Relaxed crystal structures

Mg3Ta2N4 (P63/mmc), relaxed in r2SCAN:
{"group": "P6_3/mmc", "cell": {"a": 3.023, "c": 26.396}, "sites": [["Mg", "2c", "1/3", "2/3", 0.25], ["Mg", "4f", "1/3", "2/3", 0.0536], ["Ta", "4f", "1/3", "2/3", 0.6495], ["N", "4e", 0, 0, 0.0985], ["N", "4e", 0, 0, 0.1972]]}

Mg3Ta2N4 (R-3m), relaxed in r2SCAN:
{"group": "R-3m", "cell": {"a": 3.026, "c": 39.274}, "sites": [["Mg", "3a", 0, 0, 0], ["Mg", "6c", 0, 0, 0.1307], ["Ta", "6c", 0, 0, 0.267], ["N", "6c", 0, 0, 0.3674], ["N", "6c", 0, 0, 0.4338]]}

Mg3Ta2N4 (P-3m1), relaxed in r2SCAN:
{"group": "P-3m1", "cell": {"a": 3.019, "c": 105.285}, "sites": [["Mg", "1a", 0, 0, 0], ["Mg", "2c", 0, 0, 0.05], ["Mg", "2c", 0, 0, 0.0999], ["Mg", "2c", 0, 0, 0.1499], ["Mg", "2c", 0, 0, 0.1999], ["Mg", "2c", 0, 0, 0.2499], ["Mg", "2c", 0, 0, 0.2998], ["Mg", "2c", 0, 0, 0.3499], ["Mg", "2c", 0, 0, 0.3983], ["Mg", "2d", "1/3", "2/3", 0.4242], ["Mg", "2c", 0, 0, 0.4493], ["Mg", "2d", "1/3", "2/3", 0.4746], ["Mg", "1b", 0, 0, 0.5], ["Ta", "2d", "2/3", "1/3", 0.025], ["Ta", "2d", "1/3", "2/3", 0.075], ["Ta", "2d", "2/3", "1/3", 0.1249], ["Ta", "2d", "1/3", "2/3", 0.1749], ["Ta", "2d", "2/3", "1/3", 0.2249], ["Ta", "2d", "1/3", "2/3", 0.2748], ["Ta", "2d", "2/3", "1/3", 0.3248], ["Ta", "2d", "1/3", "2/3", 0.3746], ["N", "2d", "1/3", "2/3", 0.0127], ["N", "2d", "1/3", "2/3", 0.0372], ["N", "2d", "2/3", "1/3", 0.0627], ["N", "2d", "2/3", "1/3", 0.0872], ["N", "2d", "1/3", "2/3", 0.1127], ["N", "2d", "1/3", "2/3", 0.1372], ["N", "2d", "2/3", "1/3", 0.1626], ["N", "2d", "2/3", "1/3", 0.1872], ["N", "2d", "1/3", "2/3", 0.2126], ["N", "2d", "1/3", "2/3", 0.2371], ["N", "2d", "2/3", "1/3", 0.2626], ["N", "2d", "2/3", "1/3", 0.2871], ["N", "2d", "1/3", "2/3", 0.3126], ["N", "2d", "1/3", "2/3", 0.337], ["N", "2d", "2/3", "1/3", 0.3625], ["N", "2d", "2/3", "1/3", 0.3874]]}

Mg3Ta2N4 (Cm), relaxed in r2SCAN:
{"group": "Cm", "cell": {"a": 5.266, "b": 9.121, "c": 25.956, "beta": 93.88}, "sites": [["Mg", "2a", 0, 0, 0], ["Mg", "4b", -0.0002, 0.3333, -0.0004], ["N", "2a", 0.6825, 0, 0.0447], ["N", "4b", 0.6811, 0.3338, 0.0447], ["Ta", "2a", 0.3695, 0, 0.096], ["Ta", "4b", 0.3633, 0.3313, 0.096], ["N", "2a", 0.7218, 0, 0.1476], ["N", "4b", 0.7129, 0.3363, 0.1476], ["Ta", "2a", 0.0659, 0, 0.1979], ["Mg", "4b", 0.0652, 0.3334, 0.1958], ["N", "2a", 0.4111, 0, 0.2441], ["N", "4b", 0.4162, 0.3351, 0.2439], ["Ta", "2a", 0.7597, 0, 0.2965], ["Ta", "4b", 0.7681, 0.3301, 0.2965], ["N", "2a", 0.4466, 0, 0.3459], ["N", "4b", 0.4492, 0.3343, 0.3452], ["Mg", "2a", 0.135, 0, 0.3968], ["Mg", "4b", 0.1305, 0.3351, 0.3973], ["N", "2a", 0.8291, 0, 0.4487], ["N", "4b", 0.8096, 0.3267, 0.4487], ["Mg", "2a", 0.4982, 0, 0.4947], ["Ta", "4b", 0.4985, 0.3334, 0.4947], ["N", "2a", 0.1672, 0, 0.5408], ["N", "4b", 0.1868, 0.3268, 0.5408], ["Mg", "2a", 0.8607, 0, 0.5923], ["Mg", "4b", 0.8659, 0.335, 0.5924], ["N", "2a", 0.5479, 0, 0.6438], ["N", "4b", 0.5482, 0.3333, 0.6444], ["Ta", "2a", 0.2307, 0, 0.693], ["Ta", "4b", 0.2312, 0.3332, 0.693], ["N", "2a", 0.5816, 0, 0.7447], ["N", "4b", 0.5817, 0.3333, 0.745], ["Mg", "2a", 0.9297, 0, 0.7894], ["Mg", "4b", 0.93, 0.3334, 0.7894], ["Mg", "2a", 0.298, 0, 0.8947], ["Mg", "4b", 0.2983, 0.3334, 0.8947]]}

Mg3Ta2N4 (P2/m), relaxed in r2SCAN:
{"group": "P2/m", "cell": {"a": 5.28, "b": 3.056, "c": 51.459, "beta": 90.11}, "sites": [["Mg", "1a", 0, 0, 0], ["Mg", "1e", 0.5, 0.5, 0], ["N", "2m", 0.3471, 0, 0.026], ["N", "2n", 0.822, 0.5, 0.0263], ["Ta", "2m", 0.6495, 0, 0.0478], ["Mg", "2n", 0.1595, 0.5, 0.0484], ["N", "2m", -0.0023, 0, 0.0741], ["N", "2n", 0.5019, 0.5, 0.0737], ["Ta", "2m", 0.3327, 0, 0.0998], ["Ta", "2n", 0.8393, 0.5, 0.0998], ["N", "2m", -0.001, 0, 0.1255], ["N", "2n", 0.5026, 0.5, 0.1259], ["Ta", "2m", 0.6527, 0, 0.1517], ["Mg", "2n", 0.1623, 0.5, 0.1512], ["N", "2m", 0.351, 0, 0.1736], ["N", "2n", 0.8256, 0.5, 0.1733], ["Mg", "2m", 0.0054, 0, 0.1994], ["Mg", "2n", 0.5045, 0.5, 0.1994], ["N", "2m", 0.6591, 0, 0.2257], ["N", "2n", 0.1835, 0.5, 0.2258], ["Ta", "2m", 0.3582, 0, 0.2472], ["Mg", "2n", 0.848, 0.5, 0.248], ["N", "2m", 0.0097, 0, 0.2739], ["N", "2n", 0.5055, 0.5, 0.2735], ["Ta", "2m", 0.6743, 0, 0.2995], ["Ta", "2n", 0.1693, 0.5, 0.2996], ["N", "2m", 0.0069, 0, 0.3256], ["N", "2n", 0.5075, 0.5, 0.3255], ["Ta", "2m", 0.3449, 0, 0.3504], ["Mg", "2n", 0.8377, 0.5, 0.3508], ["N", "2m", 0.6513, 0, 0.3739], ["N", "2n", 0.1755, 0.5, 0.3735], ["Mg", "2m", -0.0073, 0, 0.3969], ["Mg", "2n", 0.5026, 0.5, 0.3983], ["Mg", "2m", 0.3332, 0, 0.4495], ["Mg", "2n", 0.8348, 0.5, 0.4491], ["Mg", "1c", 0, 0, 0.5], ["Mg", "1h", 0.5, 0.5, 0.5]]}

MgTaN2 (Pmma), no spin, relaxed in r2SCAN:
{"group": "Pmma", "cell": {"a": 20.556, "b": 3.051, "c": 5.265}, "sites": [["Mg", "2a", 0, 0, 0], ["Mg", "2d", 0, 0.5, 0.5], ["N", "4i", 0.0651, 0, 0.346], ["N", "4j", 0.0658, 0.5, 0.8214], ["Ta", "4i", 0.1197, 0, 0.6483], ["Mg", "4j", 0.1212, 0.5, 0.1583], ["N", "4i", 0.1857, 0, 0.9959], ["N", "4j", 0.1846, 0.5, 0.4998], ["Ta", "2e", 0.25, 0, 0.3302], ["Ta", "2f", 0.25, 0.5, 0.8369]]}

MgTaN2 (Pnnm), no spin, relaxed in r2SCAN:
{"group": "Pnnm", "cell": {"a": 20.555, "b": 5.273, "c": 3.049}, "sites": [["Mg", "2a", 0, 0, 0], ["Mg", "2d", 0, 0.5, 0.5], ["N", "4g", 0.0653, 0.3459, 0], ["N", "4g", 0.4343, 0.3218, 0], ["Ta", "4g", 0.1196, 0.6478, 0], ["Mg", "4g", 0.3786, 0.6568, 0], ["N", "4g", 0.1861, 0.9948, 0], ["N", "4g", 0.3152, 1.002, 0], ["Ta", "4g", 0.2487, 0.3364, 0]]}

Mg3Ta2N4 (Pmn21), relaxed in r2SCAN:
{"group": "Pmn2_1", "cell": {"a": 3.05, "b": 51.588, "c": 5.276}, "sites": [["Ta", "2a", 0, 0.0005, 0.336], ["N", "2a", 0, 0.0254, 0.9946], ["N", "2a", 0, -0.026, 0.0018], ["Ta", "2a", 0, 0.052, 0.6473], ["Mg", "2a", 0, -0.0512, 0.6564], ["N", "2a", 0, 0.0736, 0.3456], ["N", "2a", 0, -0.0734, 0.3213], ["Mg", "2a", 0, 0.0997, -0.0005], ["Mg", "2a", 0, -0.0997, -0.0003], ["N", "2a", 0, 0.1255, 0.6537], ["N", "2a", 0, -0.1258, 0.678], ["Ta", "2a", 0, 0.1473, 0.3518], ["Mg", "2a", 0, -0.148, 0.3428], ["N", "2a", 0, 0.1737, 0.0053], ["N", "2a", 0, -0.1732, 0.9987], ["Ta", "2a", 0, 0.1987, 0.6643], ["Ta", "2a", 0, -0.1996, 0.6646], ["N", "2a", 0, 0.2252, 0.9978], ["N", "2a", 0, -0.2245, 0.0056], ["Mg", "2a", 0, 0.2503, 0.3441], ["Ta", "2a", 0, -0.2516, 0.3537], ["N", "2a", 0, 0.2724, 0.6802], ["N", "2a", 0, -0.2729, 0.6558], ["Mg", "2a", 0, 0.2996, 0.0043], ["Mg", "2a", 0, -0.2987, -0.0041], ["N", "2a", 0, 0.3244, 0.3348], ["N", "2a", 0, -0.3246, 0.3328], ["Ta", "2a", 0, 0.3491, 0.6679], ["Ta", "2a", 0, -0.3492, 0.667], ["N", "2a", 0, 0.3752, 0.3343], ["N", "2a", 0, -0.3753, 0.3339], ["Mg", "2a", 0, 0.3975, 0.0008], ["Mg", "2a", 0, -0.3974, 0.0006], ["Mg", "2a", 0, 0.4498, 0.6669], ["Mg", "2a", 0, -0.4498, 0.667], ["Mg", "2a", 0, 0.5, 0.0005]]}

Mg3Ta2N4 (C2/m), relaxed in r2SCAN:
{"group": "C2/m", "cell": {"a": 5.294, "b": 9.165, "c": 25.674, "beta": 90}, "sites": [["Mg", "2a", 0, 0, 0], ["Ta", "4g", 0, 0.3331, 0], ["N", "4i", 0.346, 0, 0.0474], ["N", "8j", 0.3265, 0.3271, 0.0464], ["Mg", "4i", 0.6695, 0, 0.0975], ["Mg", "8j", 0.6659, 0.3364, 0.0976], ["N", "4i", 0.9875, 0, 0.1505], ["N", "8j", 0.0095, 0.3263, 0.1515], ["Mg", "4i", 0.3342, 0, 0.1935], ["Ta", "8j", 0.3329, 0.3338, 0.1972], ["N", "4i", 0.6615, 0, 0.2453], ["N", "8j", 0.6707, 0.3365, 0.245], ["Ta", "4i", 0.001, 0, 0.2976], ["Ta", "8j", 0.0017, 0.3332, 0.2975], ["N", "4i", 0.6689, 0, 0.3489], ["N", "8j", 0.6678, 0.3329, 0.3488], ["Mg", "4i", 0.3346, 0, 0.3973], ["Mg", "8j", 0.3346, 0.3334, 0.3974], ["Mg", "2c", 0, 0, 0.5], ["Mg", "4h", 0, 0.3334, 0.5]]}

MgTaN2 (Pnma), no spin, relaxed in r2SCAN:
{"group": "Pnma", "cell": {"a": 20.525, "b": 3.049, "c": 5.276}, "sites": [["Mg", "4c", 0.0022, 0.25, 0.2579], ["N", "4c", 0.0644, 0.25, 0.5951], ["N", "4c", 0.4339, 0.25, 0.5698], ["Ta", "4c", 0.1192, 0.25, 0.897], ["Mg", "4c", 0.3782, 0.25, 0.9062], ["N", "4c", 0.186, 0.25, 0.2431], ["N", "4c", 0.3154, 0.25, 0.2501], ["Ta", "4c", 0.2488, 0.25, 0.5842]]}

Mg3Ta2N4 (P21/m), relaxed in r2SCAN:
{"group": "P2_1/m", "cell": {"a": 5.286, "b": 3.055, "c": 51.476, "beta": 90.08}, "sites": [["Mg", "2e", 0.2579, 0.25, 0.0009], ["N", "2e", 0.5956, 0.25, 0.0257], ["N", "2e", 0.0699, 0.75, 0.0264], ["Ta", "2e", 0.8975, 0.25, 0.0475], ["Mg", "2e", 0.4068, 0.75, 0.0485], ["N", "2e", 0.2441, 0.25, 0.0741], ["N", "2e", 0.7512, 0.75, 0.0735], ["Ta", "2e", 0.5856, 0.25, 0.0991], ["Ta", "2e", 0.0856, 0.75, 0.1001], ["N", "2e", 0.2519, 0.25, 0.1257], ["N", "2e", 0.7448, 0.75, 0.1251], ["Mg", "2e", 0.9084, 0.25, 0.1507], ["Ta", "2e", 0.3992, 0.75, 0.1517], ["N", "2e", 0.5721, 0.25, 0.1729], ["N", "2e", 0.0977, 0.75, 0.1736], ["Mg", "2e", 0.7607, 0.75, 0.1983], ["Mg", "2e", 0.2449, 0.25, 0.2001], ["N", "2e", 0.908, 0.25, 0.2249], ["N", "2e", 0.4335, 0.75, 0.2256], ["Ta", "2e", 0.6064, 0.25, 0.2467], ["Mg", "2e", 0.0971, 0.75, 0.2478], ["N", "2e", 0.2613, 0.25, 0.2734], ["N", "2e", 0.7535, 0.75, 0.2728], ["Ta", "2e", 0.9204, 0.25, 0.2985], ["Ta", "2e", 0.4206, 0.75, 0.2993], ["N", "2e", 0.2532, 0.25, 0.3249], ["N", "2e", 0.7573, 0.75, 0.3248], ["Mg", "2e", 0.5872, 0.25, 0.3502], ["Ta", "2e", 0.094, 0.75, 0.3502], ["N", "2e", 0.9235, 0.25, 0.373], ["N", "2e", 0.3998, 0.75, 0.3732], ["Mg", "2e", 0.7406, 0.75, 0.3967], ["Mg", "2e", 0.2511, 0.25, 0.3981], ["Mg", "2e", 0.583, 0.25, 0.4489], ["Mg", "2e", 0.0819, 0.75, 0.4493], ["Mg", "2e", 0.2507, 0.25, 0.5001]]}

Mg3Ta2N4 (P21/m), relaxed in r2SCAN:
{"group": "P2_1/m", "cell": {"a": 5.313, "b": 3.05, "c": 25.667, "beta": 90.41}, "sites": [["Mg", "2e", 0.0802, 0.25, 0.3967], ["Mg", "2e", 0.0816, 0.25, 0.1941], ["Mg", "2e", 0.0887, 0.25, 0.9013], ["Mg", "2e", 0.4214, 0.25, 0.6035], ["Mg", "2e", 0.7501, 0.25, 0.5], ["Mg", "2e", 0.7578, 0.25, 0.0027], ["Ta", "2e", 0.3971, 0.25, 0.0938], ["Ta", "2e", 0.4111, 0.25, 0.7996], ["Ta", "2e", 0.7449, 0.25, 0.2978], ["Ta", "2e", 0.7589, 0.25, 0.703], ["N", "2e", 0.0833, 0.25, 0.755], ["N", "2e", 0.088, 0.25, 0.651], ["N", "2e", 0.094, 0.25, 0.0517], ["N", "2e", 0.4051, 0.25, 0.2447], ["N", "2e", 0.4104, 0.25, 0.3487], ["N", "2e", 0.4228, 0.25, 0.9474], ["N", "2e", 0.7346, 0.25, 0.8526], ["N", "2e", 0.7339, 0.25, 0.1511]]}

Mg3Ta2N4 (P21/m), no spin, relaxed in r2SCAN:
{"group": "P2_1/m", "cell": {"a": 5.3, "b": 3.052, "c": 51.488, "beta": 93.71}, "sites": [["Mg", "2e", 0.2585, 0.25, 0.0009], ["N", "2e", 0.6118, 0.25, 0.0257], ["N", "2e", 0.0863, 0.75, 0.0264], ["Ta", "2e", 0.9268, 0.25, 0.0476], ["Mg", "2e", 0.4368, 0.75, 0.0486], ["N", "2e", 0.2899, 0.25, 0.0742], ["N", "2e", 0.7969, 0.75, 0.0737], ["Ta", "2e", 0.647, 0.25, 0.0993], ["Ta", "2e", 0.1477, 0.75, 0.1003], ["N", "2e", 0.3298, 0.25, 0.1259], ["N", "2e", 0.8223, 0.75, 0.1253], ["Mg", "2e", 0.002, 0.25, 0.1509], ["Ta", "2e", 0.4932, 0.75, 0.152], ["N", "2e", 0.6801, 0.25, 0.1732], ["N", "2e", 0.2055, 0.75, 0.1738], ["Mg", "2e", 0.884, 0.75, 0.1983], ["Mg", "2e", 0.3698, 0.25, 0.2005], ["N", "2e", 0.0505, 0.25, 0.2254], ["N", "2e", 0.5684, 0.75, 0.2259], ["Ta", "2e", 0.7616, 0.25, 0.2464], ["Mg", "2e", 0.2494, 0.75, 0.2488], ["N", "2e", 0.4449, 0.25, 0.275], ["N", "2e", 0.9127, 0.75, 0.2732], ["Mg", "2e", 0.1127, 0.25, 0.2966], ["Ta", "2e", 0.6077, 0.75, 0.2996], ["N", "2e", 0.8065, 0.25, 0.3219], ["N", "2e", 0.2956, 0.75, 0.322], ["Ta", "2e", 0.4859, 0.25, 0.3484], ["Ta", "2e", 0.9892, 0.75, 0.348], ["N", "2e", 0.8377, 0.25, 0.3739], ["N", "2e", 0.3363, 0.75, 0.374], ["Mg", "2e", 0.1847, 0.25, 0.3978], ["Mg", "2e", 0.6862, 0.75, 0.3977], ["Mg", "2e", 0.5508, 0.25, 0.4493], ["Mg", "2e", 0.0508, 0.75, 0.4494], ["Mg", "2e", 0.2502, 0.25, 0.5]]}
